Relaxed structures from a DFT study of the reaction N-ZrCl3* + NH3 → N-ZrCl2(NH2)* + HCl (co-reactant's ligand exchange; following N-H* + ZrCl4 → N-ZrCl3* + HCl; the grafted Zr is bonded to one N and three NH2 of the surface) on β-Si3N4(0001) with 6.0 NH2 and 6.0 NH per nm²

They can include metastable forms and reference structures, such as a clean host or a free molecule. Learned potentials proposed many of the starting structures, and made any amorphous part.

A slab (Cl3H47N70Si45Zr), relaxed in r2SCAN+rVV10 with the first 60 atoms held:
166
Lattice="13.1581 0 0 -6.5791 11.3953 0 0 0 25" pbc="T T F"
H 10.907 0.976 6
H 6.859 1.361 6
H 1.971 1.461 6
H 4.328 4.775 6
H 0.28 5.159 6
H 8.55 5.26 6
H -2.251 8.573 6
H 6.859 8.958 6
H 1.971 9.058 6
H 4.546 1.866 6.36
H -0.657 2.727 6.36
H 9.268 3.005 6.359
H -2.033 5.664 6.36
H 5.922 6.525 6.36
H 2.69 6.803 6.359
H 4.546 9.463 6.36
H -0.657 10.323 6.36
H -3.89 10.602 6.359
N 8.772 0 7.197
Si 10.487 0.212 7.197
Si 7.731 1.378 7.197
Si 1.52 2.207 7.197
N -0.203 2.392 7.197
N 4.609 2.426 7.197
N 8.752 2.779 7.197
N 2.193 3.798 7.197
Si 3.908 4.011 7.197
Si 1.152 5.177 7.197
Si 8.099 6.006 7.197
N -1.97 6.225 7.197
N 6.376 6.19 7.197
N 2.173 6.577 7.197
N -4.386 7.597 7.197
Si -2.672 7.809 7.197
Si 7.731 8.975 7.197
Si 1.52 9.804 7.197
N -0.203 9.989 7.197
N 4.609 10.023 7.197
N -4.406 10.375 7.197
N 4.386 0 8.649
N 10.985 1.02 8.649
N 1.97 1.372 8.649
N 6.782 1.406 8.649
Si 5.059 1.591 8.649
Si -1.152 2.42 8.649
Si 9.251 3.586 8.649
N -2.193 3.798 8.649
N 4.406 4.818 8.649
N 0.203 5.205 8.649
N 8.549 5.171 8.649
Si -1.52 5.39 8.649
Si 5.427 6.218 8.649
Si 2.672 7.384 8.649
N 4.386 7.597 8.649
N -2.173 8.617 8.649
N 1.97 8.969 8.649
N 6.782 9.003 8.649
Si 5.059 9.188 8.649
Si -1.152 10.017 8.649
Si -3.908 11.183 8.649
N 8.772 0.003 10.113
Si 10.493 0.202 10.1
Si 7.736 1.389 10.095
Si 1.503 2.211 10.102
N -0.223 2.402 10.096
N 4.614 2.413 10.093
N 8.753 2.795 10.103
N 2.191 3.799 10.118
Si 3.91 4 10.101
Si 1.155 5.184 10.104
Si 8.088 6.005 10.104
N -1.962 6.214 10.102
N 6.364 6.188 10.094
N 2.187 6.58 10.091
N -4.381 7.595 10.125
Si -2.663 7.802 10.1
Si 7.741 8.981 10.1
Si 1.507 9.81 10.079
N -0.219 9.993 10.108
N 4.621 10.012 10.097
N -4.399 10.387 10.099
N 10.986 1.011 11.548
N 6.78 1.393 11.544
Si 2.684 7.383 11.547
N 2.009 8.969 11.502
Si 5.085 9.175 11.549
N 1.949 1.386 11.556
Si 5.06 1.585 11.553
Si -1.173 2.42 11.557
Si 9.228 3.599 11.576
N 4.416 4.795 11.554
N 0.212 5.221 11.559
N 8.528 5.177 11.563
Si -1.505 5.397 11.573
Si 5.425 6.195 11.559
N -2.181 8.623 11.552
N 6.801 8.996 11.552
Si -1.147 10.014 11.598
Si -3.918 11.208 11.554
N 4.381 0 11.655
N 10.949 3.809 11.672
N 4.399 7.587 11.653
N -0.18 2.408 12.941
N 4.556 2.439 12.95
N 6.421 6.197 12.947
N 2.165 6.548 12.947
Si 1.558 9.816 12.914
N 4.599 10.062 12.929
N -4.437 10.341 12.935
Si 10.499 0.233 13.016
Si 7.716 1.318 12.989
Si 1.514 2.226 13.019
N 8.698 2.721 12.962
Si 3.895 4.025 13.022
Si 1.143 5.169 13.028
Si 8.116 6.004 13.029
N -1.987 6.292 12.959
Si -2.702 7.839 12.99
Si 7.714 8.967 13.024
N -0.142 9.964 12.982
N 2.192 3.806 13.126
N 2.218 11.385 13.094
N 8.76 7.602 13.156
H 4.073 1.808 13.592
H 9.456 2.671 13.645
H -0.522 3.067 13.64
H 2.922 6.472 13.629
H -2.357 5.66 13.668
H 6.045 6.823 13.655
H 4.434 9.448 13.717
H -3.958 10.668 13.765
N 6.703 1.112 14.415
H 5.88 1.709 14.394
N 4.3 4.915 14.44
N 8.699 5.204 14.437
N 10.856 1.1 14.453
N 2.043 1.46 14.453
N 0.181 5.065 14.453
H 1.674 8.067 14.526
N -2.207 8.694 14.467
N 6.755 8.916 14.461
N 1.787 9.074 14.468
H 8.388 4.264 14.628
H 5.283 5.068 14.614
H 11.806 1.347 14.679
H -0.355 5.874 14.736
H 6.231 9.738 14.721
H 1.616 0.624 14.817
H -2.998 9.174 14.885
H 2.466 9.408 15.138
Zr -0.338 10.11 15.073
H 2.357 2.069 15.2
H 0.71 4.726 15.247
H -1.948 7.986 15.16
H 10.316 0.842 15.27
H 7.219 1.312 15.272
H 3.85 4.514 15.261
H 8.743 5.759 15.279
H 7.217 8.518 15.267
Cl -2.245 11.257 16.149
Cl -0.236 8.087 16.579
Cl 1.307 11.068 16.766
H 3.825 2.251 17.012
N 3.267 3.102 17.025
H 2.449 2.889 17.585
H 3.796 3.778 17.565

A slab (Cl3H47N70Si45Zr), relaxed in r2SCAN+rVV10 with the first 60 atoms held:
166
Lattice="13.1581 0 0 -6.5791 11.3953 0 0 0 25" pbc="T T F"
H 10.907 0.976 6
H 6.859 1.361 6
H 1.971 1.461 6
H 4.328 4.775 6
H 0.28 5.159 6
H 8.55 5.26 6
H -2.251 8.573 6
H 6.859 8.958 6
H 1.971 9.058 6
H 4.546 1.866 6.36
H -0.657 2.727 6.36
H 9.268 3.005 6.359
H -2.033 5.664 6.36
H 5.922 6.525 6.36
H 2.69 6.803 6.359
H 4.546 9.463 6.36
H -0.657 10.323 6.36
H -3.89 10.602 6.359
N 8.772 0 7.197
Si 10.487 0.212 7.197
Si 7.731 1.378 7.197
Si 1.52 2.207 7.197
N -0.203 2.392 7.197
N 4.609 2.426 7.197
N 8.752 2.779 7.197
N 2.193 3.798 7.197
Si 3.908 4.011 7.197
Si 1.152 5.177 7.197
Si 8.099 6.006 7.197
N -1.97 6.225 7.197
N 6.376 6.19 7.197
N 2.173 6.577 7.197
N -4.386 7.597 7.197
Si -2.672 7.809 7.197
Si 7.731 8.975 7.197
Si 1.52 9.804 7.197
N -0.203 9.989 7.197
N 4.609 10.023 7.197
N -4.406 10.375 7.197
N 4.386 0 8.649
N 10.985 1.02 8.649
N 1.97 1.372 8.649
N 6.782 1.406 8.649
Si 5.059 1.591 8.649
Si -1.152 2.42 8.649
Si 9.251 3.586 8.649
N -2.193 3.798 8.649
N 4.406 4.818 8.649
N 0.203 5.205 8.649
N 8.549 5.171 8.649
Si -1.52 5.39 8.649
Si 5.427 6.218 8.649
Si 2.672 7.384 8.649
N 4.386 7.597 8.649
N -2.173 8.617 8.649
N 1.97 8.969 8.649
N 6.782 9.003 8.649
Si 5.059 9.188 8.649
Si -1.152 10.017 8.649
Si -3.908 11.183 8.649
Si 10.489 0.197 10.092
Si 7.738 1.384 10.096
Si 1.508 2.209 10.107
N -0.217 2.401 10.084
N 4.62 2.412 10.099
N 8.748 2.795 10.099
N 2.194 3.798 10.116
Si 3.912 3.997 10.101
Si 1.159 5.184 10.099
Si 8.085 6.01 10.102
N -1.958 6.221 10.099
N 6.36 6.191 10.096
N 2.186 6.583 10.095
N -4.381 7.598 10.127
Si -2.662 7.806 10.105
Si 7.741 8.985 10.099
Si 1.502 9.806 10.083
N -0.224 9.985 10.119
N 4.62 10.007 10.097
N -4.399 10.39 10.101
N 2.191 11.393 10.103
N 10.986 1.013 11.53
Si -1.183 2.426 11.526
N 0.216 5.216 11.547
N 1.996 8.974 11.517
Si 5.083 9.171 11.548
N 1.952 1.387 11.569
N 6.792 1.383 11.553
Si 5.072 1.58 11.558
Si 9.229 3.609 11.561
N 10.945 3.815 11.64
N 4.412 4.794 11.555
N 8.524 5.183 11.56
Si -1.498 5.394 11.562
Si 5.417 6.195 11.56
Si 2.668 7.384 11.56
N -2.185 8.617 11.571
N 6.801 8.991 11.552
Si -1.147 10.007 11.62
Si -3.913 11.211 11.559
N 4.388 7.586 11.663
N -2.192 11.394 11.654
N -0.204 2.423 12.898
N 6.417 6.198 12.947
Si 1.539 9.839 12.922
N 4.614 10.067 12.926
N -4.429 10.336 12.936
Si 10.509 0.237 12.996
Si 7.743 1.335 12.991
Si 1.477 2.23 13.03
N 4.603 2.452 12.954
N 8.716 2.74 12.951
Si 3.899 4.013 13.019
Si 1.136 5.147 13.022
Si 8.11 6.001 13.029
N -1.986 6.275 12.953
N 2.137 6.548 12.962
Si -2.7 7.814 12.999
Si 7.717 8.967 13.021
N -0.165 9.932 13.029
N 8.812 0 13.058
N 2.202 3.792 13.122
N 8.759 7.598 13.168
H 9.474 2.698 13.633
H -0.553 3.063 13.61
H 2.897 6.477 13.64
H 4.304 1.808 13.684
H -2.318 5.635 13.672
H 6.039 6.822 13.655
H 4.426 9.454 13.709
H -3.92 10.633 13.763
N 10.877 1.107 14.434
N 4.303 4.921 14.432
N 0.134 4.96 14.406
N 8.683 5.197 14.442
N 6.871 1.102 14.491
N -2.209 8.596 14.543
N 6.756 8.92 14.46
N 1.845 9.162 14.492
H 11.831 1.36 14.646
N 1.663 1.539 14.58
H 8.37 4.255 14.618
H 5.281 5.059 14.639
H 1.783 8.158 14.615
H 1.347 0.592 14.728
H 6.077 1.709 14.653
H 6.225 9.743 14.707
H -0.32 5.786 14.768
H -3.009 9.093 14.925
H 2.501 1.695 15.116
H 2.54 9.562 15.107
H 0.62 4.502 15.167
H -2.011 7.823 15.182
Zr -0.356 9.957 15.163
H 10.36 0.843 15.262
H 7.5 1.198 15.285
H 3.789 4.654 15.26
H 8.684 5.75 15.287
H 7.222 8.538 15.27
Cl 4.216 0.132 15.365
Cl 0.074 7.596 16.224
Cl 1.165 10.916 16.969
H -2.419 9.231 17.344
N -1.517 9.693 17.353
H -1.652 10.615 17.752
H -0.899 9.159 17.953

A slab (Cl3H47N70Si45Zr), relaxed in r2SCAN+rVV10 with the first 60 atoms held:
166
Lattice="13.1581 0 0 -6.5791 11.3953 0 0 0 25" pbc="T T F"
H 10.907 0.976 6
H 6.859 1.361 6
H 1.971 1.461 6
H 4.328 4.775 6
H 0.28 5.159 6
H 8.55 5.26 6
H -2.251 8.573 6
H 6.859 8.958 6
H 1.971 9.058 6
H 4.546 1.866 6.36
H -0.657 2.727 6.36
H 9.268 3.005 6.359
H -2.033 5.664 6.36
H 5.922 6.525 6.36
H 2.69 6.803 6.359
H 4.546 9.463 6.36
H -0.657 10.323 6.36
H -3.89 10.602 6.359
N 8.772 0 7.197
Si 10.487 0.212 7.197
Si 7.731 1.378 7.197
Si 1.52 2.207 7.197
N -0.203 2.392 7.197
N 4.609 2.426 7.197
N 8.752 2.779 7.197
N 2.193 3.798 7.197
Si 3.908 4.011 7.197
Si 1.152 5.177 7.197
Si 8.099 6.006 7.197
N -1.97 6.225 7.197
N 6.376 6.19 7.197
N 2.173 6.577 7.197
N -4.386 7.597 7.197
Si -2.672 7.809 7.197
Si 7.731 8.975 7.197
Si 1.52 9.804 7.197
N -0.203 9.989 7.197
N 4.609 10.023 7.197
N -4.406 10.375 7.197
N 4.386 0 8.649
N 10.985 1.02 8.649
N 1.97 1.372 8.649
N 6.782 1.406 8.649
Si 5.059 1.591 8.649
Si -1.152 2.42 8.649
Si 9.251 3.586 8.649
N -2.193 3.798 8.649
N 4.406 4.818 8.649
N 0.203 5.205 8.649
N 8.549 5.171 8.649
Si -1.52 5.39 8.649
Si 5.427 6.218 8.649
Si 2.672 7.384 8.649
N 4.386 7.597 8.649
N -2.173 8.617 8.649
N 1.97 8.969 8.649
N 6.782 9.003 8.649
Si 5.059 9.188 8.649
Si -1.152 10.017 8.649
Si -3.908 11.183 8.649
N 8.772 0.002 10.114
Si 10.493 0.201 10.101
Si 7.737 1.389 10.095
Si 1.502 2.21 10.103
N -0.224 2.4 10.096
N 4.615 2.415 10.093
N 8.753 2.794 10.102
N 2.191 3.798 10.125
Si 3.911 4 10.102
Si 1.155 5.184 10.104
Si 8.088 6.005 10.104
N -1.961 6.214 10.099
N 6.363 6.187 10.095
N 2.187 6.58 10.091
N -4.381 7.595 10.121
Si -2.663 7.802 10.098
Si 7.741 8.983 10.101
Si 1.507 9.81 10.081
N -0.217 9.996 10.107
N 4.62 10.01 10.099
N -4.4 10.389 10.098
N 6.781 1.395 11.545
Si 2.684 7.384 11.547
N -2.174 8.623 11.545
N 2.003 8.969 11.508
N 10.985 1.007 11.551
N 1.947 1.386 11.558
Si 5.062 1.586 11.553
Si -1.176 2.417 11.555
Si 9.227 3.599 11.575
N 4.415 4.795 11.558
N 0.213 5.218 11.559
N 8.528 5.175 11.562
Si -1.506 5.392 11.568
Si 5.426 6.196 11.562
N 6.802 9.003 11.556
Si 5.086 9.176 11.552
Si -1.148 10.017 11.594
Si -3.916 11.208 11.555
N 4.381 0.004 11.652
N 10.947 3.805 11.667
N 4.399 7.587 11.654
N -0.182 2.413 12.937
N 6.425 6.202 12.949
N 2.164 6.544 12.945
Si 1.549 9.814 12.921
N 4.601 10.058 12.936
N -4.418 10.333 12.934
Si 10.498 0.229 13.021
Si 7.718 1.318 12.99
Si 1.509 2.222 13.021
N 4.552 2.439 12.95
N 8.699 2.722 12.963
Si 3.893 4.024 13.023
Si 1.139 5.169 13.029
Si 8.12 6.008 13.028
N -1.989 6.287 12.95
Si -2.699 7.837 12.979
Si 7.72 8.965 13.028
N -0.149 9.974 12.981
N 8.768 7.602 13.133
N 2.216 11.381 13.1
N 2.19 3.804 13.158
H 4.067 1.804 13.587
H -0.531 3.062 13.641
H 2.923 6.478 13.624
H 9.453 2.68 13.65
H -2.382 5.659 13.652
H 6.066 6.844 13.652
H 4.457 9.45 13.731
H -3.852 10.566 13.742
N 6.7 1.122 14.413
N 2.025 1.426 14.442
H 5.88 1.724 14.385
N 4.32 4.931 14.427
N 0.164 5.078 14.446
N 8.71 5.228 14.445
N 10.857 1.099 14.456
H 1.629 8.055 14.517
N -2.186 8.667 14.461
N 6.791 8.901 14.48
N 1.749 9.062 14.477
H 5.3 5.099 14.599
H 1.668 0.53 14.727
H 11.811 1.328 14.687
H 8.389 4.298 14.666
H -0.413 5.868 14.692
H 6.259 9.724 14.727
H -3.008 8.964 14.988
H -1.798 7.936 15.064
Zr -0.366 10.143 15.071
H 2.313 1.974 15.237
H 2.434 9.375 15.151
H 10.315 0.839 15.271
H 7.214 1.325 15.27
H 3.85 4.643 15.274
H 0.667 4.763 15.266
H 8.734 5.819 15.266
H 7.362 8.607 15.271
Cl -2.269 11.309 16.109
Cl -0.304 8.155 16.662
Cl 1.302 11.078 16.752
N -4.101 8.465 17.01
H -3.219 8.009 17.23
H -3.921 9.452 17.176
H 8.405 8.171 17.729

A slab (Cl2H46N70Si45Zr), relaxed in r2SCAN+rVV10 with the first 60 atoms held:
164
Lattice="13.1581 0 0 -6.5791 11.3953 0 0 0 25" pbc="T T F"
H 10.907 0.976 6
H 6.859 1.361 6
H 1.971 1.461 6
H 4.328 4.775 6
H 0.28 5.159 6
H 8.55 5.26 6
H -2.251 8.573 6
H 6.859 8.958 6
H 1.971 9.058 6
H 4.546 1.866 6.36
H -0.657 2.727 6.36
H 9.268 3.005 6.359
H -2.033 5.664 6.36
H 5.922 6.525 6.36
H 2.69 6.803 6.359
H 4.546 9.463 6.36
H -0.657 10.323 6.36
H -3.89 10.602 6.359
N 8.772 0 7.197
Si 10.487 0.212 7.197
Si 7.731 1.378 7.197
Si 1.52 2.207 7.197
N -0.203 2.392 7.197
N 4.609 2.426 7.197
N 8.752 2.779 7.197
N 2.193 3.798 7.197
Si 3.908 4.011 7.197
Si 1.152 5.177 7.197
Si 8.099 6.006 7.197
N -1.97 6.225 7.197
N 6.376 6.19 7.197
N 2.173 6.577 7.197
N -4.386 7.597 7.197
Si -2.672 7.809 7.197
Si 7.731 8.975 7.197
Si 1.52 9.804 7.197
N -0.203 9.989 7.197
N 4.609 10.023 7.197
N -4.406 10.375 7.197
N 4.386 0 8.649
N 10.985 1.02 8.649
N 1.97 1.372 8.649
N 6.782 1.406 8.649
Si 5.059 1.591 8.649
Si -1.152 2.42 8.649
Si 9.251 3.586 8.649
N -2.193 3.798 8.649
N 4.406 4.818 8.649
N 0.203 5.205 8.649
N 8.549 5.171 8.649
Si -1.52 5.39 8.649
Si 5.427 6.218 8.649
Si 2.672 7.384 8.649
N 4.386 7.597 8.649
N -2.173 8.617 8.649
N 1.97 8.969 8.649
N 6.782 9.003 8.649
Si 5.059 9.188 8.649
Si -1.152 10.017 8.649
Si -3.908 11.183 8.649
N 8.772 0.003 10.114
Si 10.493 0.201 10.1
Si 7.737 1.388 10.095
Si 1.502 2.209 10.102
N -0.223 2.4 10.096
N 4.613 2.414 10.093
N 8.754 2.794 10.101
N 2.191 3.798 10.127
Si 3.911 3.999 10.101
Si 1.156 5.185 10.104
Si 8.088 6.005 10.104
N -1.961 6.215 10.1
N 6.362 6.187 10.096
N 2.188 6.579 10.091
N -4.382 7.595 10.127
Si -2.662 7.803 10.101
Si 7.741 8.983 10.1
Si 1.506 9.809 10.084
N -0.219 9.992 10.106
N 4.624 10.011 10.097
N -4.401 10.389 10.097
N 10.989 1.007 11.55
N 6.78 1.398 11.543
Si 2.683 7.389 11.546
N 2.005 8.971 11.508
N 4.382 0 11.645
N 1.947 1.383 11.559
Si 5.061 1.582 11.551
Si -1.175 2.417 11.555
Si 9.228 3.597 11.573
N 4.414 4.792 11.559
N 0.213 5.218 11.559
N 8.528 5.175 11.562
Si -1.505 5.392 11.567
Si 5.424 6.195 11.56
N -2.179 8.62 11.555
N 6.805 9.008 11.557
Si 5.086 9.178 11.552
Si -1.142 10.014 11.6
Si -3.913 11.205 11.552
N 10.948 3.806 11.666
N 4.4 7.589 11.655
N -0.181 2.418 12.939
N 4.547 2.434 12.949
N 6.423 6.2 12.947
N 2.166 6.543 12.939
Si 1.546 9.805 12.933
N 4.602 10.061 12.936
N -4.415 10.337 12.94
Si 10.492 0.229 13.016
Si 7.718 1.314 12.988
Si 1.51 2.222 13.017
N 8.704 2.716 12.958
Si 3.891 4.02 13.023
Si 1.14 5.172 13.029
Si 8.117 6.004 13.028
N -1.989 6.281 12.954
Si -2.696 7.829 12.99
Si 7.723 8.968 13.025
N -0.148 9.968 12.979
N 2.213 11.379 13.097
N 2.187 3.804 13.163
N 8.763 7.6 13.156
H 4.064 1.796 13.586
H 9.464 2.662 13.637
H -0.529 3.075 13.636
H 2.917 6.493 13.628
H 6.057 6.844 13.644
H -2.369 5.648 13.657
H 4.353 9.434 13.692
H -3.819 10.574 13.728
N 6.699 1.145 14.414
N 10.851 1.105 14.45
N 2.038 1.426 14.447
H 5.895 1.767 14.359
N 4.325 4.922 14.429
N 0.166 5.088 14.449
N 8.7 5.199 14.433
N -2.202 8.648 14.487
N 6.761 8.913 14.458
N 1.834 9.076 14.474
H 8.402 4.254 14.617
H 5.306 5.083 14.605
H 1.709 8.081 14.598
H 1.65 0.531 14.701
H 11.805 1.338 14.679
H -0.389 5.895 14.696
H 6.185 9.706 14.695
H -3.015 9.072 14.92
Zr -0.392 10.159 15.088
H -1.9 7.929 15.151
H 2.462 9.469 15.161
H 10.309 0.85 15.267
H 7.224 1.352 15.264
H 2.135 2.017 15.259
H 3.841 4.655 15.274
H 0.678 4.782 15.267
H 8.747 5.748 15.28
H 7.212 8.53 15.277
N -2.077 11.154 15.782
H 4.561 0.72 16.097
H -2.814 10.72 16.326
Cl -0.265 8.143 16.636
Cl 1.277 11.132 16.779
